Relaxed structures from a DFT study of Co(CH2CHCH) adsorbed on Co(0001)

They can include metastable forms and reference structures, such as a clean host or a free molecule. Learned potentials proposed many of the starting structures, and made any amorphous part.

A slab (C3Co65H4, net moment 105.3 μB), relaxed in rev-vdW-DF2 with the first 32 atoms held:
72
Lattice="9.913 0 0 -4.9565 8.5849 0 0 0 22.5" pbc="T T F"
Co 0 1.431 6
Co 2.478 1.431 6
Co 4.957 1.431 6
Co 7.435 1.431 6
Co -1.239 3.577 6
Co 1.239 3.577 6
Co 3.717 3.577 6
Co 6.196 3.577 6
Co -2.478 5.723 6
Co 0 5.723 6
Co 2.478 5.723 6
Co 4.957 5.723 6
Co -3.717 7.87 6
Co -1.239 7.87 6
Co 1.239 7.87 6
Co 3.717 7.87 6
Co 1.239 0.715 8.001
Co 3.717 0.715 8.001
Co 6.196 0.715 8.001
Co 8.674 0.715 8.001
Co 0 2.862 8.001
Co 2.478 2.862 8.001
Co 4.957 2.862 8.001
Co 7.435 2.862 8.001
Co -1.239 5.008 8.001
Co 1.239 5.008 8.001
Co 3.717 5.008 8.001
Co 6.196 5.008 8.001
Co -2.478 7.154 8.001
Co 0 7.154 8.001
Co 2.478 7.154 8.001
Co 4.957 7.154 8.001
Co 0.013 1.441 10.028
Co 2.48 1.428 10.041
Co 4.956 1.435 10.004
Co 7.43 1.437 10.033
Co 3.711 3.573 10.048
Co 6.199 3.575 10.04
Co -2.479 5.717 10.033
Co 0.002 5.72 10.032
Co 2.483 5.722 10.031
Co 4.957 5.72 10.039
Co -3.717 7.867 10.03
Co -1.231 7.861 10.029
Co 1.251 7.861 10.043
Co 3.721 7.862 10.026
Co -1.232 3.563 10.059
Co 1.236 3.569 10.059
Co 1.277 0.684 11.992
Co 3.741 0.695 11.953
Co 6.115 0.686 11.99
Co 8.679 0.7 11.951
Co 2.482 2.852 12.015
Co 4.954 2.855 11.962
Co 7.421 2.875 12.021
Co -1.235 5.023 11.963
Co 1.247 5.034 11.966
Co 3.721 5.005 11.98
Co 6.193 5.009 11.973
Co -2.466 7.143 11.965
Co 0.005 7.139 11.997
Co 4.954 7.145 11.974
Co 0.016 2.869 12.097
Co 2.486 7.132 12.06
C 8.523 1.945 13.59
Co 7.46 0.203 13.748
C 1.127 1.944 13.723
H 1.161 0.807 13.829
H 7.644 2.561 13.964
C -0.159 2.506 14.081
H 1.994 2.387 14.243
H -0.19 3.37 14.754

A slab (C3Co65H4, net moment 105.5 μB), relaxed in rev-vdW-DF2 with the first 32 atoms held:
72
Lattice="9.913 0 0 -4.9565 8.5849 0 0 0 22.5" pbc="T T F"
Co 0 1.431 6
Co 2.478 1.431 6
Co 4.957 1.431 6
Co 7.435 1.431 6
Co -1.239 3.577 6
Co 1.239 3.577 6
Co 3.717 3.577 6
Co 6.196 3.577 6
Co -2.478 5.723 6
Co 0 5.723 6
Co 2.478 5.723 6
Co 4.957 5.723 6
Co -3.717 7.87 6
Co -1.239 7.87 6
Co 1.239 7.87 6
Co 3.717 7.87 6
Co 1.239 0.715 8.001
Co 3.717 0.715 8.001
Co 6.196 0.715 8.001
Co 8.674 0.715 8.001
Co 0 2.862 8.001
Co 2.478 2.862 8.001
Co 4.957 2.862 8.001
Co 7.435 2.862 8.001
Co -1.239 5.008 8.001
Co 1.239 5.008 8.001
Co 3.717 5.008 8.001
Co 6.196 5.008 8.001
Co -2.478 7.154 8.001
Co 0 7.154 8.001
Co 2.478 7.154 8.001
Co 4.957 7.154 8.001
Co 0.012 1.426 10.048
Co 2.483 1.409 10.03
Co 4.959 1.425 10.038
Co 7.443 1.425 10.039
Co -1.232 3.574 10.029
Co 1.233 3.577 10.028
Co 3.725 3.575 10.03
Co 6.203 3.585 10.018
Co -2.476 5.721 10.037
Co 0.006 5.718 10.04
Co 2.482 5.715 10.037
Co 4.96 5.715 10.039
Co -1.231 7.864 10.041
Co 1.245 7.864 10.033
Co 3.721 7.872 10.046
Co -3.716 7.884 10.052
Co 3.745 0.681 12.013
Co 6.213 0.702 11.967
Co 8.68 0.711 12.01
Co 2.461 2.848 11.951
Co -0.027 2.884 11.993
Co 5.031 2.86 11.99
Co 7.418 2.868 11.952
Co -1.242 5.011 11.969
Co 1.247 5.01 11.983
Co 3.703 5.039 12.036
Co 6.191 5.006 12.001
Co -2.478 7.13 11.966
Co 0.016 7.143 11.974
Co 4.958 7.124 11.969
Co 2.484 7.155 11.975
Co 1.232 0.7 12.112
C 2.64 1.634 13.58
C 0.125 1.628 13.733
Co 3.685 3.447 13.714
H 0.078 2.764 13.836
H 3.53 1.052 13.968
C 1.416 1.074 14.089
H 9.174 1.177 14.248
H 1.455 0.218 14.772

A slab (C3Co65H4, net moment 105.2 μB), relaxed in rev-vdW-DF2 with the first 32 atoms held:
72
Lattice="9.913 0 0 -4.9565 8.5849 0 0 0 22.5" pbc="T T F"
Co 0 1.431 6
Co 2.478 1.431 6
Co 4.957 1.431 6
Co 7.435 1.431 6
Co -1.239 3.577 6
Co 1.239 3.577 6
Co 3.717 3.577 6
Co 6.196 3.577 6
Co -2.478 5.723 6
Co 0 5.723 6
Co 2.478 5.723 6
Co 4.957 5.723 6
Co -3.717 7.87 6
Co -1.239 7.87 6
Co 1.239 7.87 6
Co 3.717 7.87 6
Co 1.239 0.715 8.001
Co 3.717 0.715 8.001
Co 6.196 0.715 8.001
Co 8.674 0.715 8.001
Co 0 2.862 8.001
Co 2.478 2.862 8.001
Co 4.957 2.862 8.001
Co 7.435 2.862 8.001
Co -1.239 5.008 8.001
Co 1.239 5.008 8.001
Co 3.717 5.008 8.001
Co 6.196 5.008 8.001
Co -2.478 7.154 8.001
Co 0 7.154 8.001
Co 2.478 7.154 8.001
Co 4.957 7.154 8.001
Co -0.008 1.429 10.034
Co 2.507 1.436 9.994
Co 4.971 1.425 10.037
Co -1.235 3.586 10.04
Co 1.245 3.575 10.031
Co 3.727 3.576 10.034
Co 6.211 3.571 10.04
Co -0.002 5.722 10.036
Co 2.486 5.722 10.036
Co 4.976 5.703 10.012
Co 1.239 7.866 10.037
Co 3.716 7.881 10.035
Co 7.449 1.42 10.055
Co -2.469 5.73 10.066
Co -3.711 7.865 10.05
Co -1.257 7.859 10.063
Co 1.28 0.812 11.933
Co 3.73 0.73 11.968
Co 6.208 0.708 11.986
Co 7.46 2.818 11.971
Co -0.004 2.876 11.984
Co 2.487 2.878 11.967
Co 4.959 2.851 11.967
Co 1.234 5.009 11.973
Co 3.706 4.994 11.97
Co 6.174 4.985 12.006
Co 4.87 7.103 11.962
Co 0.006 7.162 11.961
Co 2.462 7.153 11.986
Co 8.72 0.696 12.078
Co -1.207 4.998 12.065
Co -2.524 7.188 12.13
C -2.407 5.603 13.417
H 6.614 4.922 13.732
Co -4.259 8.202 13.713
C -2.331 6.706 14.328
H -1.361 7.189 14.484
C -3.422 7.133 15.168
H 5.704 6.394 15.378
H -3.17 7.784 16.014

A slab (C3Co65H4, net moment 105.1 μB), relaxed in rev-vdW-DF2 with the first 32 atoms held:
72
Lattice="9.913 0 0 -4.9565 8.5849 0 0 0 22.5" pbc="T T F"
Co 0 1.431 6
Co 2.478 1.431 6
Co 4.957 1.431 6
Co 7.435 1.431 6
Co -1.239 3.577 6
Co 1.239 3.577 6
Co 3.717 3.577 6
Co 6.196 3.577 6
Co -2.478 5.723 6
Co 0 5.723 6
Co 2.478 5.723 6
Co 4.957 5.723 6
Co -3.717 7.87 6
Co -1.239 7.87 6
Co 1.239 7.87 6
Co 3.717 7.87 6
Co 1.239 0.715 8.001
Co 3.717 0.715 8.001
Co 6.196 0.715 8.001
Co 8.674 0.715 8.001
Co 0 2.862 8.001
Co 2.478 2.862 8.001
Co 4.957 2.862 8.001
Co 7.435 2.862 8.001
Co -1.239 5.008 8.001
Co 1.239 5.008 8.001
Co 3.717 5.008 8.001
Co 6.196 5.008 8.001
Co -2.478 7.154 8.001
Co 0 7.154 8.001
Co 2.478 7.154 8.001
Co 4.957 7.154 8.001
Co 4.956 1.43 10.05
Co -1.239 3.571 10.034
Co 1.242 3.57 10.03
Co 3.728 3.573 10.034
Co 6.192 3.573 10.045
Co -2.481 5.722 10.036
Co 0.002 5.715 10.029
Co 2.485 5.717 10.03
Co 4.963 5.712 10.021
Co -3.698 7.874 10.031
Co -1.232 7.872 10.044
Co 1.243 7.872 10.027
Co 3.709 7.876 10.008
Co 0.009 1.412 10.055
Co 2.473 1.422 10.057
Co 7.444 1.43 10.05
Co 4.918 7.198 11.922
Co 3.721 0.727 12.014
Co 6.194 0.718 11.975
Co 8.665 0.704 12.017
Co 0.001 2.863 11.966
Co 2.481 2.888 11.963
Co 4.961 2.879 12.002
Co 7.434 2.867 11.981
Co -1.228 4.992 11.972
Co 1.233 4.996 11.973
Co 3.684 4.995 12.027
Co 6.216 5.004 12.036
Co -2.416 7.13 11.996
Co 0.035 7.135 11.955
Co 2.454 7.134 11.961
Co 1.251 0.715 12.089
Co 4.923 5.932 13.733
C 4.879 8.012 13.742
C -2.557 8.466 13.684
H -2.368 7.346 13.819
C 1.051 0.25 14.081
H 3.211 0.435 14.191
H 3.938 8.34 14.229
H 0.916 1.101 14.759

A slab (C3Co65H4, net moment 105 μB), relaxed in rev-vdW-DF2 with the first 32 atoms held:
72
Lattice="9.913 0 0 -4.9565 8.5849 0 0 0 22.5" pbc="T T F"
Co 0 1.431 6
Co 2.478 1.431 6
Co 4.957 1.431 6
Co 7.435 1.431 6
Co -1.239 3.577 6
Co 1.239 3.577 6
Co 3.717 3.577 6
Co 6.196 3.577 6
Co -2.478 5.723 6
Co 0 5.723 6
Co 2.478 5.723 6
Co 4.957 5.723 6
Co -3.717 7.87 6
Co -1.239 7.87 6
Co 1.239 7.87 6
Co 3.717 7.87 6
Co 1.239 0.715 8.001
Co 3.717 0.715 8.001
Co 6.196 0.715 8.001
Co 8.674 0.715 8.001
Co 0 2.862 8.001
Co 2.478 2.862 8.001
Co 4.957 2.862 8.001
Co 7.435 2.862 8.001
Co -1.239 5.008 8.001
Co 1.239 5.008 8.001
Co 3.717 5.008 8.001
Co 6.196 5.008 8.001
Co -2.478 7.154 8.001
Co 0 7.154 8.001
Co 2.478 7.154 8.001
Co 4.957 7.154 8.001
Co 2.473 1.425 10.047
Co 4.969 1.444 10.034
Co 7.441 1.429 10.04
Co -1.247 3.572 10.041
Co 1.215 3.583 9.993
Co 3.73 3.577 10.033
Co 6.189 3.568 10.049
Co -2.487 5.72 10.039
Co -0.003 5.721 10.032
Co 2.479 5.722 10.032
Co 4.959 5.734 10.045
Co -1.25 7.847 9.994
Co 1.24 7.87 10.034
Co 3.725 7.869 10.039
Co 0.023 1.424 10.065
Co -3.704 7.881 10.07
Co 3.789 0.643 11.927
Co 2.433 2.949 11.923
Co 6.211 0.715 11.99
Co 8.67 0.736 11.972
Co -0.01 2.875 11.975
Co 7.425 2.857 11.989
Co -1.246 5.011 11.977
Co 1.233 5.022 11.969
Co 3.718 5.005 11.981
Co 6.192 4.969 11.973
Co 0.004 7.138 11.964
Co 2.478 7.155 11.971
Co 4.943 7.169 12.013
Co 1.275 0.758 12.148
Co 4.922 2.852 12.076
Co -2.456 7.116 12.06
C -3.679 7.764 13.413
Co 3.27 1.845 13.687
H 5.273 7.172 13.73
C 1.545 0.128 14.452
H -1.332 8.286 14.885
C 2.822 0.438 15.015
H 0.669 0.543 14.968
H 2.811 0.946 15.989
